Relaxed surfaces of Dy6MoO12 (R-3)

Miller indices refer to the conventional cell with roughly a = 9.7 Å, c = 9.3 Å. A slab's termination, or an adsorbate's site, needn't be the most stable one. Unless it was free, the lattice is the bulk crystal's, which may come from another functional.

A (21-31) slab with OH added as an adsorbate (18 Dy, 1 H, 3 Mo and 37 O atoms, net moment 1 μB), relaxed in r2SCAN with the first 31 atoms held:
59
Lattice="6.422 0 0 2.886 13.1593 0 0 0 23.641" pbc="T T F"
O 6.351 7.658 6.528
O 3.117 9.331 6.705
O 6.13 11.542 6.67
O 3.034 5.898 6.916
O 0.415 0.366 7.019
Dy 7.296 9.591 7.145
O 2.778 1.616 7.305
Dy 7.382 13.138 7.42
O 1.3 3.699 7.525
Dy 4.35 7.629 7.45
Dy 3.932 4.081 7.636
Dy 7.436 6.149 7.64
Dy 4.141 11.048 7.562
Mo 1.045 1.91 7.808
O 5.482 2.314 7.985
O 5.404 5.579 8.243
O 8.356 11.311 8.201
O 5.37 9.427 8.474
O 7.954 8.097 8.821
O 4.152 0.117 9.562
O 1.173 1.67 9.607
O 3.806 3.945 9.751
O 4.117 11.487 9.852
O 1.346 5.762 10.033
O 3.787 7.327 10
Dy 5.027 2.105 10.256
Dy 8.369 11.512 10.305
Dy 5.362 5.682 10.505
Mo 1.924 7.572 10.57
Dy 4.908 9.462 10.636
Dy 1.901 3.631 10.836
Dy 5.262 13.018 10.906
O 2.454 9.359 10.997
O 6.435 7.786 11.124
O 6.16 3.608 11.338
O 6.225 0.322 11.541
O 6.455 11.23 11.452
O 3.217 1.906 11.592
O 2.234 6.957 12.321
O 5.081 5.71 12.699
O 4.942 9.459 12.861
O 1.972 3.982 12.95
O 4.807 12.932 13.178
Mo 6.391 0.163 13.343
Dy 6.156 7.604 13.471
Dy 6.178 3.957 13.565
Dy 2.912 2.047 13.728
Dy 6.336 11.01 13.654
O 8.954 11.586 13.717
O 4.696 0.589 13.859
Dy 3.239 5.639 13.931
O 0.615 1.774 14.094
O 7.463 9.23 14.21
Dy 3.259 9.349 14.216
O 4.21 3.652 14.467
O 7.313 5.74 14.54
O 4.216 7.469 14.686
O 4.777 10.646 15.345
H 5.168 10.246 16.127

A (21-31) slab with OH added as an adsorbate (18 Dy, 1 H, 3 Mo and 37 O atoms, net moment 1 μB), relaxed in r2SCAN with the first 31 atoms held:
59
Lattice="6.422 0 0 2.886 13.1593 0 0 0 23.641" pbc="T T F"
O 6.351 7.658 6.528
O 3.117 9.331 6.705
O 6.13 11.542 6.67
O 3.034 5.898 6.916
O 0.415 0.366 7.019
Dy 7.296 9.591 7.145
O 2.778 1.616 7.305
Dy 7.382 13.138 7.42
O 1.3 3.699 7.525
Dy 4.35 7.629 7.45
Dy 3.932 4.081 7.636
Dy 7.436 6.149 7.64
Dy 4.141 11.048 7.562
Mo 1.045 1.91 7.808
O 5.482 2.314 7.985
O 5.404 5.579 8.243
O 8.356 11.311 8.201
O 5.37 9.427 8.474
O 7.954 8.097 8.821
O 4.152 0.117 9.562
O 1.173 1.67 9.607
O 3.806 3.945 9.751
O 4.117 11.487 9.852
O 1.346 5.762 10.033
O 3.787 7.327 10
Dy 5.027 2.105 10.256
Dy 8.369 11.512 10.305
Dy 5.362 5.682 10.505
Mo 1.924 7.572 10.57
Dy 4.908 9.462 10.636
Dy 1.901 3.631 10.836
Dy 5.192 13.05 10.867
O 6.463 7.796 11.145
O 2.493 9.333 11.091
O 6.155 3.645 11.3
O 6.416 11.14 11.312
O 6.267 0.343 11.551
O 3.208 1.922 11.573
O 2.271 7.036 12.367
O 5.005 5.69 12.703
O 1.926 3.963 12.946
O 4.887 9.531 12.89
O 8.787 11.35 13.091
O 4.871 12.864 13.061
Dy 6.388 11.125 13.441
Mo 9.221 13.145 13.417
Dy 6.13 3.894 13.535
Dy 2.821 9.025 13.482
Dy 5.92 7.629 13.585
Dy 2.844 1.932 13.684
O 4.599 0.377 13.815
O 0.544 1.721 13.98
Dy 3.169 5.536 13.965
O 7.241 9.25 14.24
O 4.16 3.559 14.446
O 7.226 5.72 14.525
O 3.982 7.495 14.585
O 3.295 12.424 15.212
H 3.491 13.126 15.84

A (21-31) slab (18 Dy, 3 Mo and 36 O atoms), relaxed in r2SCAN with the first 31 atoms held:
57
Lattice="6.422 0 0 2.886 13.1593 0 0 0 23.641" pbc="T T F"
O 6.351 7.658 6.528
O 3.117 9.331 6.705
O 6.13 11.542 6.67
O 3.034 5.898 6.916
O 0.415 0.366 7.019
Dy 7.296 9.591 7.145
O 2.778 1.616 7.305
Dy 7.382 13.138 7.42
O 1.3 3.699 7.525
Dy 4.35 7.629 7.45
Dy 3.932 4.081 7.636
Dy 7.436 6.149 7.64
Dy 4.141 11.048 7.562
Mo 1.045 1.91 7.808
O 5.482 2.314 7.985
O 5.404 5.579 8.243
O 8.356 11.311 8.201
O 5.37 9.427 8.474
O 7.954 8.097 8.821
O 4.152 0.117 9.562
O 1.173 1.67 9.607
O 3.806 3.945 9.751
O 4.117 11.487 9.852
O 1.346 5.762 10.033
O 3.787 7.327 10
Dy 5.027 2.105 10.256
Dy 8.369 11.512 10.305
Dy 5.362 5.682 10.505
Mo 1.924 7.572 10.57
Dy 4.908 9.462 10.636
Dy 1.901 3.631 10.836
Dy 5.243 13.037 10.886
O 6.486 7.818 11.14
O 2.503 9.381 11.108
O 6.154 3.655 11.29
O 6.463 11.197 11.387
O 6.212 0.319 11.531
O 3.232 1.866 11.58
O 2.318 7.047 12.32
O 4.904 5.717 12.667
O 1.916 3.833 12.94
O 4.871 9.564 12.899
O 4.787 12.826 13.158
Mo 6.34 0.076 13.328
Dy 2.837 8.993 13.498
Dy 6.346 11.063 13.504
Dy 6.131 4.096 13.581
O 2.542 11.442 13.591
Dy 2.892 2.007 13.723
Dy 5.922 7.515 13.694
O 4.609 0.366 13.842
Dy 2.976 5.555 13.996
O 0.549 1.62 14.117
O 7.24 9.245 14.225
O 7.156 5.812 14.438
O 4.142 3.603 14.472
O 3.921 7.485 14.613

A (21-31) slab (18 Dy, 3 Mo and 36 O atoms), relaxed in HSE06+D4 with the first 31 atoms held:
57
Lattice="6.422 0 0 2.886 13.1593 0 0 0 23.641" pbc="T T F"
O 6.351 7.658 6.528
O 3.117 9.331 6.705
O 6.13 11.542 6.67
O 3.034 5.898 6.916
O 0.415 0.366 7.019
Dy 7.296 9.591 7.145
O 2.778 1.616 7.305
Dy 7.382 13.138 7.42
O 1.3 3.699 7.525
Dy 4.35 7.629 7.45
Dy 3.932 4.081 7.636
Dy 7.436 6.149 7.64
Dy 4.141 11.048 7.562
Mo 1.045 1.91 7.808
O 5.482 2.314 7.985
O 5.404 5.579 8.243
O 8.356 11.311 8.201
O 5.37 9.427 8.474
O 7.954 8.097 8.821
O 4.152 0.117 9.562
O 1.173 1.67 9.607
O 3.806 3.945 9.751
O 4.117 11.487 9.852
O 1.346 5.762 10.033
O 3.787 7.327 10
Dy 5.027 2.105 10.256
Dy 8.369 11.512 10.305
Dy 5.362 5.682 10.505
Mo 1.924 7.572 10.57
Dy 4.908 9.462 10.636
Dy 1.901 3.631 10.836
Dy 5.249 13.035 10.868
O 6.509 7.821 11.133
O 2.495 9.368 11.1
O 6.156 3.654 11.283
O 6.464 11.189 11.37
O 6.213 0.31 11.529
O 3.229 1.87 11.561
O 2.331 7.041 12.287
O 4.91 5.723 12.653
O 1.911 3.825 12.932
O 4.861 9.555 12.88
O 4.801 12.827 13.116
Mo 6.348 0.073 13.312
Dy 2.832 8.99 13.476
Dy 6.321 11.051 13.471
Dy 6.133 4.106 13.555
O 2.574 11.461 13.594
Dy 2.9 2.002 13.691
Dy 5.917 7.514 13.675
O 4.638 0.38 13.806
Dy 2.978 5.55 13.961
O 0.574 1.585 14.103
O 7.236 9.248 14.183
O 4.15 3.604 14.43
O 7.161 5.821 14.4
O 3.912 7.482 14.579

A (21-31) slab with OH added as an adsorbate (18 Dy, 1 H, 3 Mo and 37 O atoms, net moment 1 μB), relaxed in HSE06+D4 with the first 31 atoms held:
59
Lattice="6.422 0 0 2.886 13.1593 0 0 0 23.641" pbc="T T F"
O 6.351 7.658 6.528
O 3.117 9.331 6.705
O 6.13 11.542 6.67
O 3.034 5.898 6.916
O 0.415 0.366 7.019
Dy 7.296 9.591 7.145
O 2.778 1.616 7.305
Dy 7.382 13.138 7.42
O 1.3 3.699 7.525
Dy 4.35 7.629 7.45
Dy 3.932 4.081 7.636
Dy 7.436 6.149 7.64
Dy 4.141 11.048 7.562
Mo 1.045 1.91 7.808
O 5.482 2.314 7.985
O 5.404 5.579 8.243
O 8.356 11.311 8.201
O 5.37 9.427 8.474
O 7.954 8.097 8.821
O 4.152 0.117 9.562
O 1.173 1.67 9.607
O 3.806 3.945 9.751
O 4.117 11.487 9.852
O 1.346 5.762 10.033
O 3.787 7.327 10
Dy 5.027 2.105 10.256
Dy 8.369 11.512 10.305
Dy 5.362 5.682 10.505
Mo 1.924 7.572 10.57
Dy 4.908 9.462 10.636
Dy 1.901 3.631 10.836
Dy 5.268 13.016 10.887
O 2.441 9.341 10.991
O 6.445 7.79 11.119
O 6.163 3.604 11.329
O 6.456 11.233 11.441
O 6.227 0.322 11.529
O 3.215 1.906 11.572
O 2.237 6.944 12.285
O 5.109 5.709 12.691
O 4.94 9.46 12.844
O 1.97 3.982 12.94
O 4.801 12.936 13.147
Mo 6.398 0.167 13.313
Dy 6.143 7.62 13.445
Dy 6.186 3.944 13.539
Dy 6.324 11.007 13.626
Dy 2.919 2.052 13.695
O 8.964 11.605 13.682
O 4.726 0.61 13.821
Dy 3.257 5.635 13.884
O 0.629 1.763 14.056
O 7.46 9.238 14.172
Dy 3.248 9.351 14.179
O 4.219 3.653 14.424
O 7.316 5.748 14.548
O 4.198 7.475 14.637
O 4.766 10.643 15.314
H 5.136 10.273 16.116
